Relaxed structures from a DFT study of N on O's site in amorphous In-Ga oxide (In:Ga = 3:1)

They can include metastable forms and reference structures, such as a clean host or a free molecule. Learned potentials proposed many of the starting structures, and made any amorphous part.

A periodic cell (Ga18In54NO107, charge -1), relaxed in HSE06:
180
Lattice="13.2593 0 0 0 13.2593 0 0 0 13.2593" pbc="T T T"
O 1.569 7.724 0.06
In 4.865 10.44 0.069
O 9.769 12.438 0.119
In 4.396 1.302 0.326
O 2.054 2.37 0.283
Ga 5.392 4.548 0.363
O 0.22 0.016 0.533
In 3.45 7.082 0.55
In 8.444 10.66 0.485
O 0.246 4.8 0.799
O 5.353 6.296 0.837
O 11.443 6.839 0.825
Ga 1.95 4.073 0.921
O 7.218 4.14 0.938
In 11.545 11.416 0.861
Ga 1.527 11.969 1.049
In 6.844 7.612 1.15
O 10.235 9.745 1.141
O 10.139 4.507 1.213
O 8.748 6.743 1.2
O 3.126 13.172 1.218
O 4.78 3.117 1.398
O 5.981 0.573 1.547
O 11.67 2.078 1.538
O 0.124 10.675 1.488
O 8.664 1.174 1.852
In 6.925 2.361 2.135
Ga 8.444 5.05 2.109
O 4.641 10.609 2.068
In 12.049 5.199 2.303
In 10.387 8.034 2.294
O 7.803 11.342 2.33
In 12.868 0.639 2.457
O 2.585 4.662 2.546
O 3.177 7.494 2.575
In 5.854 12.115 2.829
O 11.209 12.519 2.762
In 10.175 2.51 2.868
O 6.299 8.486 2.852
O 1.291 12.515 2.941
Ga 2.843 0.3 2.987
O 8.445 3.557 3.243
O 0.227 6.462 3.249
In 8.971 12.789 3.159
Ga 2.035 6.257 3.343
In 4.043 3.382 3.507
O 2.523 1.973 3.576
O 10.729 6.389 3.603
In 4.257 9.031 3.56
In 0.132 10.46 3.578
O 11.64 3.767 3.744
O 7.675 5.941 3.734
O 11.648 9.115 3.685
O 6.059 2.519 3.982
O 4.284 13.053 3.992
O 1.933 9.595 4.195
O 8.795 8.306 4.287
O 9.903 1.085 4.436
O 12.622 1.137 4.445
O 5.041 4.951 4.391
Ga 6.935 7.652 4.398
O 7.037 12.887 4.421
In 12.408 6.988 4.946
In 10.122 9.764 4.914
Ga 11.336 12.988 4.887
In 6.942 4.242 4.958
O 9.612 11.768 4.966
Ga 12.58 2.926 5.057
O 2.426 6.165 5.136
O 4.642 10.491 5.052
O 12.601 11.61 5.139
In 9.292 6.259 5.242
N 5.201 7.827 5.197
O 1.069 3.315 5.328
Ga 4.276 6.244 5.44
In 5.815 1.084 5.5
Ga 2.303 1.994 5.632
In 3.417 11.989 5.626
O 4.119 2.375 5.72
O 1.983 0.229 5.92
Ga 1.637 9.143 5.941
O 8.808 4.111 5.971
O 13.161 8.577 6.022
In 9.451 2.099 6.177
O 12.92 5.389 6.248
In 7.802 12.001 6.185
O 7.516 6.657 6.339
O 10.813 6.977 6.434
O 11.435 2.908 6.515
O 7.675 0.822 6.728
In 1.6 4.859 6.723
In 5.166 9.332 6.737
O 1.894 10.908 6.742
O 11.366 0.052 6.804
O 7.218 10.099 6.794
In 0.38 12.527 6.811
O 5.01 12.842 6.767
O 6.397 3.336 6.879
O 10.324 9.851 6.931
O 3.983 5.393 7.096
O 2.95 8.509 7.087
O 2.348 2.929 7.535
In 4.454 3.408 7.599
In 11.427 4.968 7.584
In 11.788 8.537 7.762
Ga 7.081 6.937 8.085
In 10.888 11.66 8.069
In 7.918 3.789 8.231
O 8.786 11.95 8.194
O 9.544 2.017 8.287
In 11.705 1.649 8.352
O 5.474 7.891 8.36
In 8.57 9.763 8.392
O 12.914 11.318 8.353
O 0.357 0.743 8.504
O 9.584 4.925 8.541
In 3.438 6.94 8.454
O 4.408 10.547 8.469
Ga 4.646 12.401 8.487
O 1.645 5.857 8.57
O 0.393 8.74 8.671
In 2.117 9.975 8.655
In 8.087 0.666 8.92
O 12.212 3.573 8.994
O 6.809 5.401 9.085
O 11.67 6.685 9.077
O 8.456 7.752 9.116
In 2.169 1.639 9.229
O 3.059 12.971 9.165
O 10.63 9.761 9.361
O 4.283 2.531 9.495
O 6.003 13.226 9.52
In 0.384 7.043 9.743
O 7.211 2.5 9.823
O 11.221 13.092 9.763
O 2.953 8.48 10.01
O 7.034 9.975 9.966
O 4.096 5.79 10.088
In 9.828 6.196 10.082
In 4.997 9.067 10.231
In 13.203 12.296 10.19
O 1.575 10.838 10.497
Ga 5.507 1.622 10.563
Ga 5.846 5.8 10.612
O 1.614 3.041 10.659
In 12.929 3.921 10.827
In 6.721 11.771 10.925
O 8.34 13.12 10.882
In 2.766 4.639 11.02
O 6.218 7.504 11.113
O 1.26 0.299 11.218
O 0.844 5.635 11.235
In 2.99 12.304 11.242
In 8.007 8.551 11.281
In 11.202 9.288 11.318
O 4.755 10.988 11.281
In 10.142 12.221 11.32
O 12.99 8.246 11.493
O 4.165 0.72 11.645
O 8.728 5.289 11.713
O 9.909 7.58 11.707
O 9.251 10.273 11.698
In 7.729 3.447 11.807
O 5.813 4.42 11.814
O 11.965 11.238 11.883
O 12.526 2.247 11.986
O 11.392 4.956 11.987
In 1.918 9.245 11.95
O 6.408 1.787 12.296
O 9.22 2.174 12.435
Ga 0.783 1.411 12.617
O 4.006 8.704 12.601
In 13.169 6.595 12.914
Ga 10.014 5.988 13.015
O 2.507 11.06 13.01
O 6.83 11.926 12.972
In 7.99 0.53 13.133
In 10.959 3.016 13.078
O 3.207 4.998 13.055
O 7.036 9.19 13.135
